Relaxed surfaces of BeZn2Se3 (Imm2)

Miller indices refer to the conventional cell with roughly a = 11.6 Å, b = 3.9 Å, c = 5.5 Å. A slab's termination, or an adsorbate's site, needn't be the most stable one. Unless it was free, the lattice is the bulk crystal's, which may come from another functional.

A (100) slab (3 Be, 9 Se and 6 Zn atoms), relaxed in r2SCAN+rVV10:
18
Lattice="3.8608 0 0 0 5.4969 0 0 0 29.3218" pbc="T T F"
Se 1.93 3.959 6.873
Zn 0 5.183 7.45
Be 1.93 2.828 8.774
Se 0 1.598 8.873
Se 1.93 4.082 10.661
Zn 0 0.066 10.788
Se 0 1.35 12.846
Zn 1.93 2.823 12.751
Be 0 0.069 14.661
Se 1.93 4.347 14.661
Se 0 1.35 16.476
Zn 1.93 2.823 16.571
Zn 0 0.066 18.534
Se 1.93 4.082 18.661
Se 0 1.598 20.449
Be 1.93 2.828 20.548
Zn 0 5.183 21.872
Se 1.93 3.959 22.449

A (010) slab (6 Be, 18 Se and 12 Zn atoms), relaxed in r2SCAN+rVV10:
36
Lattice="5.4969 0 0 0 11.5933 0 0 0 23.5921" pbc="T T F"
Se 1.292 1.771 6.76
Se 1.292 9.822 6.76
Se 1.568 5.797 6.938
Zn 0.321 3.837 7.413
Zn 0.321 7.756 7.413
Be 0.296 0 7.476
Zn 2.653 1.885 8.771
Zn 2.653 9.708 8.771
Se 3.955 3.953 8.899
Be 2.684 5.797 8.855
Se 3.955 7.64 8.899
Se 4.213 0 8.979
Se 1.237 1.821 10.794
Se 1.474 5.797 10.808
Se 1.237 9.773 10.794
Be 5.442 0 10.889
Zn 5.43 3.888 10.86
Zn 5.43 7.705 10.86
Zn 2.682 1.909 12.732
Be 2.694 5.797 12.703
Zn 2.682 9.685 12.732
Se 4.223 0 12.784
Se 3.985 3.976 12.798
Se 3.985 7.617 12.798
Se 1.464 5.797 14.613
Be 5.432 0 14.737
Se 1.206 1.843 14.693
Se 1.206 9.75 14.693
Zn 5.402 3.912 14.822
Zn 5.402 7.682 14.822
Be 3.044 5.797 16.116
Zn 3.069 1.96 16.179
Zn 3.069 9.633 16.179
Se 4.317 0 16.654
Se 4.04 4.026 16.832
Se 4.04 7.568 16.832

A (312) slab (6 Be, 18 Se and 12 Zn atoms), relaxed in r2SCAN+rVV10 with the first 12 atoms held:
36
Lattice="6.6994 0 0 0.0301 9.4783 0 0 0 23.8615" pbc="T T F"
Se 5.523 5.546 10.845
Zn 5.538 3.122 10.947
Zn 1.147 6.281 10.985
Se 1.255 8.705 10.953
Be 3.355 9.437 10.97
Se 3.269 2.239 11.079
Se 4.411 8.695 12.782
Se 0.112 2.376 12.891
Be 2.213 3.107 12.908
Zn 4.425 6.271 12.884
Zn 0.035 9.43 12.922
Se 2.157 5.387 13.017
Se 1.038 8.73 6.789
Se 3.45 2.447 6.908
Se 5.389 5.51 7.124
Zn 3.08 0.174 7.499
Zn 0.812 6.493 7.526
Be 5.26 3.394 7.588
Se 6.656 2.384 8.897
Zn 0.033 9.414 8.899
Zn 2.309 3.091 8.958
Se 2.378 5.522 9.044
Be 4.47 6.292 8.999
Se 4.442 8.57 9.166
Se 3.297 2.364 14.701
Se 5.7 5.496 14.839
Zn 5.625 3.057 14.93
Be 1.113 6.226 14.918
Se 1.072 8.507 14.931
Zn 3.36 9.417 14.89
Be 6.393 0.075 16.292
Zn 1.847 3.312 16.333
Zn 4.161 6.526 16.339
Se 2.027 5.617 16.851
Se 4.52 8.788 16.935
Se 6.593 2.124 16.956
